Relaxed structures: Immm LiC(011) on P42/mnm SnO2(100)

6 cells of LiC(011) on 5 of SnO2(100), with [11-1] along [012]; the film is strained by +0.0% and −1.3% in the plane and +1.8% along its normal. The learned potential PET-MAD placed the film on the substrate, for up to three pairs of terminations. DFT then relaxed up to 6 Å on each side of the interface, with the rest of the substrate held and the rest of the film rigid, and the same atoms of each slab alone.

The interface (72 C, 72 Li, 80 O and 40 Sn atoms), relaxed in r2SCAN+rVV10:
264
Lattice="-6.4097 4.7519 0 -3.2048 -9.5039 0 0 0 53.76" pbc="T T F"
O -3.206 -7.779 7.003
O -6.411 -3.027 7.003
O -3.206 -3.027 7.003
O -6.41 1.725 7.003
O -3.206 1.725 7.003
Sn -4.808 -7.183 8.038
Sn -8.013 -2.431 8.038
Sn -4.808 -2.431 8.038
Sn -1.603 -2.431 8.038
Sn -4.808 2.321 8.038
O -6.41 -6.079 8.897
O -3.205 -6.079 8.897
O -6.41 -1.327 8.897
O -3.205 -1.327 8.897
O -6.41 3.425 8.897
O -8.013 -3.779 9.555
O -4.809 -3.779 9.555
O -1.604 -3.779 9.555
O -4.809 0.973 9.555
O -1.604 0.973 9.555
Sn -3.206 -9.499 10.439
Sn -6.411 -4.747 10.439
Sn -3.206 -4.747 10.439
Sn -6.411 0.005 10.439
Sn -3.206 0.005 10.439
O -8.013 -5.681 11.347
O -4.809 -5.681 11.347
O -8.013 -0.93 11.347
O -4.809 -0.93 11.347
O -1.604 -0.93 11.347
O -3.205 -8.053 11.899
O -6.41 -3.301 11.899
O -3.205 -3.301 11.899
O -6.41 1.451 11.899
O -3.205 1.451 11.899
Sn -4.807 -7.128 12.811
Sn -8.012 -2.376 12.811
Sn -4.807 -2.376 12.811
Sn -1.602 -2.376 12.811
Sn -4.807 2.376 12.811
O -6.41 -6.204 13.735
O -3.205 -6.204 13.735
O -6.41 -1.452 13.735
O -3.205 -1.452 13.735
O -6.41 3.3 13.735
O -8.012 -3.828 14.264
O -4.807 -3.828 14.264
O -1.602 -3.828 14.264
O -4.807 0.923 14.264
O -1.602 0.924 14.264
Sn -6.41 -4.752 15.187
Sn -3.205 -4.752 15.187
Sn -6.41 0 15.187
Sn -3.205 0 15.187
Sn 0 0 15.187
O -8.012 -5.676 16.111
O -4.807 -5.676 16.111
O -8.012 -0.924 16.111
O -4.807 -0.923 16.111
O -1.602 -0.923 16.111
O -3.205 -8.052 16.64
O -6.41 -3.299 16.64
O -3.205 -3.3 16.64
O -6.41 1.452 16.64
O -3.205 1.452 16.64
Sn -4.807 -7.128 17.563
Sn -8.012 -2.376 17.563
Sn -4.807 -2.376 17.563
Sn -1.602 -2.376 17.563
Sn -4.807 2.376 17.563
O -6.41 -6.204 18.487
O -3.205 -6.204 18.487
O -6.41 -1.452 18.487
O -3.205 -1.452 18.487
O -6.41 3.3 18.487
O -8.012 -3.828 19.016
O -4.807 -3.828 19.016
O -1.602 -3.828 19.016
O -4.807 0.923 19.016
O -1.602 0.924 19.016
Sn -6.41 -4.752 19.939
Sn -3.205 -4.752 19.939
Sn -6.41 0 19.939
Sn -3.205 0 19.939
Sn 0 0 19.939
O -8.02 -5.701 20.814
O -4.808 -5.703 20.812
O -4.81 -0.967 20.807
O -1.593 -0.96 20.817
O -8.008 -0.944 20.829
O -3.197 -8.088 21.448
O -3.199 -3.351 21.422
O -6.436 -3.357 21.459
O -6.387 1.405 21.46
O -3.209 1.405 21.462
Sn -4.804 -7.093 22.318
Sn -4.817 -2.394 22.29
Sn -1.59 -2.394 22.294
Sn -8.016 -2.341 22.339
Sn -4.803 2.439 22.322
O -3.199 -1.37 23.034
O -6.409 -6.051 23.092
O -3.204 -6.087 23.122
O -6.383 -1.329 23.114
O -6.437 3.393 23.178
O -4.767 -3.673 23.896
O -1.592 1.044 23.877
O -4.783 1.157 23.936
O -8.037 -3.598 24.011
O -1.634 -3.633 23.963
Sn -3.206 -0.059 24.504
Sn -6.384 -4.745 24.696
Sn -6.407 0 24.689
Sn -3.209 -4.837 24.753
Sn -6.427 4.694 24.771
O -4.84 -5.83 25.389
O -7.958 -1.039 25.422
O -4.731 -0.923 25.432
O -7.981 -5.738 25.456
O -1.721 -0.909 25.578
Li -8.095 -2.688 25.977
Li -4.67 2.255 26.351
Li -1.921 -2.53 26.552
C -6.28 -3.507 26.744
C -6.394 0.986 26.748
C -3.121 -8.734 26.931
Li -5.147 -5.458 27.128
C -3.154 -4.401 27.067
Li -5.221 -1.231 27.115
Li -1.988 0.076 27.212
C -2.916 1.903 27.46
C -6.38 -2.917 27.843
C -6.288 1.215 27.968
C -3.148 -9.014 28.145
C -3.294 -5.034 28.135
C -6.448 -6.702 28.263
C -3.622 -1.078 28.331
C -2.491 -1.587 28.392
Li -7.612 -0.614 28.436
Li -7.445 -4.769 28.58
Li -4.128 -7.124 28.682
Li -4.185 -3.122 28.686
Li -4.281 0.822 28.776
Li -6.917 3.164 28.805
Li -6.476 -2.539 30.197
Li -3.315 -4.978 30.34
Li -3.246 -8.914 30.362
Li -6.478 -6.481 30.402
Li -6.442 1.325 30.366
Li -3.201 -0.998 30.459
C -7.431 -4.57 30.796
C -7.47 -0.628 30.788
C -4.213 -7.029 30.856
C -4.275 -3.098 30.857
C -0.879 -1.503 30.928
C -4.207 0.881 30.872
C -4.573 -6.318 31.818
C -7.778 -3.942 31.818
C -4.573 -2.358 31.818
C -1.368 -0.774 31.818
C -7.778 0.018 31.818
C -4.573 1.602 31.818
Li -2.343 -6.729 32.26
Li -5.548 -4.353 32.26
Li -2.343 -2.769 32.26
Li -5.548 -0.393 32.26
Li -2.343 1.191 32.26
Li -5.548 3.567 32.26
Li -4.689 -6.042 33.976
Li -7.894 -3.666 33.976
Li -4.689 -2.082 33.976
Li -1.484 -0.498 33.976
Li -7.894 0.294 33.976
Li -4.689 1.878 33.976
C -2.457 -6.456 34.421
C -5.662 -4.08 34.421
C -2.457 -2.496 34.421
C -5.662 -0.12 34.421
C -2.457 1.464 34.421
C -5.662 3.84 34.421
C -2.808 -5.848 35.454
C -6.012 -3.472 35.454
C -2.808 -1.888 35.454
C -6.012 0.488 35.454
C -2.807 2.072 35.454
C -6.012 4.448 35.454
Li -3.783 -7.844 35.896
Li -6.988 -5.468 35.896
Li -3.783 -3.884 35.896
Li -6.988 -1.508 35.896
Li -3.783 0.076 35.896
Li -6.988 2.452 35.896
Li -6.128 -7.156 37.612
Li -2.924 -5.572 37.612
Li -9.333 -4.78 37.612
Li -6.128 -3.196 37.612
Li -2.924 -1.612 37.612
Li -6.128 0.764 37.612
C -3.896 -7.571 38.057
C -7.101 -5.195 38.057
C -3.896 -3.611 38.057
C -0.691 -2.027 38.057
C -7.101 -1.235 38.057
C -3.896 0.349 38.057
C -4.247 -6.962 39.09
C -7.452 -4.586 39.09
C -4.247 -3.002 39.09
C -1.042 -1.418 39.09
C -7.452 -0.626 39.09
C -4.247 0.958 39.09
Li -5.222 -4.998 39.532
Li -2.017 -3.414 39.532
Li -8.427 -2.622 39.532
Li -5.222 -1.038 39.532
Li -2.017 0.546 39.532
Li -5.222 2.922 39.532
Li -4.363 -6.686 41.248
Li -7.568 -4.31 41.248
Li -4.363 -2.726 41.248
Li -1.158 -1.142 41.248
Li -7.568 -0.35 41.248
Li -4.363 1.234 41.248
C -5.336 -4.725 41.693
C -2.131 -3.141 41.693
C -8.54 -2.349 41.693
C -5.336 -0.765 41.693
C -2.131 0.819 41.693
C -5.336 3.195 41.693
C -2.501 -6.397 42.654
C -5.705 -4.021 42.654
C -2.501 -2.437 42.654
C -5.705 -0.061 42.654
C -2.501 1.523 42.654
C -5.705 3.899 42.654
Li -3.467 -8.451 43.135
Li -6.671 -6.075 43.135
Li -3.466 -4.491 43.135
Li -6.671 -2.115 43.135
Li -3.466 -0.531 43.135
Li -6.671 1.845 43.135
Li -2.612 -6.182 44.843
Li -5.817 -3.806 44.843
Li -2.612 -2.222 44.843
Li -5.817 0.154 44.843
Li -2.612 1.738 44.843
Li -5.817 4.114 44.843
C -3.57 -8.247 45.329
C -6.775 -5.871 45.329
C -3.57 -4.287 45.329
C -6.775 -1.911 45.329
C -3.57 -0.327 45.329
C -6.775 2.049 45.329
C -3.97 -7.48 46.228
C -7.174 -5.104 46.228
C -3.97 -3.52 46.228
C -0.765 -1.936 46.228
C -7.174 -1.145 46.228
C -3.97 0.439 46.228
Li -4.908 -5.628 46.613
Li -1.703 -4.044 46.613
Li -8.113 -3.252 46.613
Li -4.908 -1.668 46.613
Li -1.703 -0.084 46.613
Li -4.908 2.292 46.613

The strained slab of Immm LiC(011) alone (72 C and 72 Li atoms), relaxed in r2SCAN+rVV10:
144
Lattice="-6.4097 4.7519 0 -3.2048 -9.5039 0 0 0 33.6" pbc="T T F"
Li -5.019 -5.131 6.938
Li -1.814 -3.547 6.938
Li -8.224 -2.755 6.938
Li -5.019 -1.171 6.938
Li -1.814 0.413 6.938
Li -5.019 2.789 6.938
C -5.954 -7.243 7.336
C -2.749 -5.659 7.336
C -9.159 -4.867 7.336
C -5.954 -3.283 7.336
C -2.749 -1.699 7.336
C -5.954 0.677 7.336
C -3.15 -8.842 8.231
C -6.355 -6.466 8.23
C -3.15 -4.882 8.23
C -6.355 -2.506 8.23
C -3.15 -0.922 8.231
C -6.355 1.454 8.23
Li -4.102 -6.963 8.725
Li -7.307 -4.587 8.725
Li -4.103 -3.003 8.725
Li -0.898 -1.419 8.725
Li -7.307 -0.627 8.725
Li -4.102 0.957 8.725
Li -3.255 -8.642 10.421
Li -6.46 -6.266 10.421
Li -3.255 -4.682 10.422
Li -6.46 -2.306 10.422
Li -3.256 -0.722 10.422
Li -6.46 1.654 10.421
C -4.221 -6.742 10.899
C -7.426 -4.366 10.899
C -4.221 -2.782 10.899
C -1.016 -1.198 10.899
C -7.426 -0.406 10.899
C -4.221 1.178 10.899
C -4.584 -6.042 11.869
C -7.789 -3.666 11.869
C -4.584 -2.082 11.869
C -1.379 -0.498 11.869
C -7.789 0.294 11.869
C -4.584 1.878 11.869
Li -2.355 -6.454 12.311
Li -5.559 -4.078 12.311
Li -2.355 -2.494 12.311
Li -5.559 -0.118 12.311
Li -2.355 1.466 12.311
Li -5.559 3.842 12.311
Li -4.7 -5.766 14.027
Li -1.496 -4.182 14.027
Li -7.905 -3.39 14.027
Li -4.7 -1.806 14.027
Li -1.496 -0.222 14.027
Li -4.7 2.154 14.027
C -2.468 -6.181 14.472
C -5.673 -3.805 14.472
C -2.468 -2.221 14.472
C -5.673 0.155 14.472
C -2.468 1.739 14.472
C -5.673 4.115 14.472
C -6.024 -7.156 15.505
C -2.819 -5.572 15.505
C -9.228 -4.78 15.505
C -6.024 -3.196 15.505
C -2.819 -1.612 15.505
C -6.024 0.764 15.505
Li -3.794 -7.568 15.947
Li -6.999 -5.192 15.947
Li -3.794 -3.608 15.947
Li -6.999 -1.232 15.947
Li -3.794 0.352 15.947
Li -6.999 2.728 15.947
Li -6.14 -6.88 17.663
Li -2.935 -5.296 17.663
Li -9.345 -4.504 17.663
Li -6.14 -2.921 17.663
Li -2.935 -1.337 17.663
Li -6.14 1.04 17.663
C -3.907 -7.295 18.108
C -7.112 -4.919 18.108
C -3.907 -3.335 18.108
C -0.703 -1.751 18.108
C -7.112 -0.959 18.108
C -3.907 0.625 18.108
C -4.258 -6.687 19.141
C -7.463 -4.311 19.141
C -4.258 -2.727 19.141
C -1.053 -1.143 19.141
C -7.463 -0.351 19.141
C -4.258 1.233 19.141
Li -5.234 -4.722 19.583
Li -2.029 -3.138 19.583
Li -8.438 -2.346 19.583
Li -5.234 -0.762 19.583
Li -2.029 0.822 19.583
Li -5.234 3.198 19.583
Li -4.374 -6.411 21.298
Li -7.579 -4.035 21.298
Li -4.374 -2.451 21.298
Li -1.169 -0.867 21.298
Li -7.579 -0.075 21.298
Li -4.374 1.509 21.298
C -5.347 -4.449 21.744
C -2.142 -2.865 21.744
C -8.552 -2.073 21.744
C -5.347 -0.489 21.744
C -2.142 1.095 21.744
C -5.347 3.471 21.744
C -2.512 -6.122 22.705
C -5.717 -3.745 22.705
C -2.512 -2.162 22.705
C -5.717 0.215 22.705
C -2.512 1.798 22.705
C -5.717 4.174 22.705
Li -3.478 -8.176 23.186
Li -6.683 -5.8 23.186
Li -3.478 -4.216 23.186
Li -6.683 -1.84 23.186
Li -3.478 -0.256 23.186
Li -6.683 2.12 23.186
Li -5.829 -7.49 24.894
Li -2.624 -5.906 24.894
Li -9.033 -5.114 24.894
Li -5.829 -3.53 24.894
Li -2.624 -1.946 24.894
Li -5.829 0.43 24.894
C -3.582 -7.972 25.38
C -6.786 -5.596 25.38
C -3.582 -4.012 25.38
C -6.786 -1.636 25.38
C -3.582 -0.052 25.38
C -6.786 2.324 25.38
C -3.981 -7.205 26.279
C -7.186 -4.829 26.279
C -3.981 -3.245 26.279
C -0.776 -1.661 26.279
C -7.186 -0.869 26.279
C -3.981 0.715 26.279
Li -4.919 -5.352 26.664
Li -1.714 -3.768 26.664
Li -8.124 -2.976 26.664
Li -4.919 -1.392 26.664
Li -1.714 0.192 26.664
Li -4.919 2.568 26.664
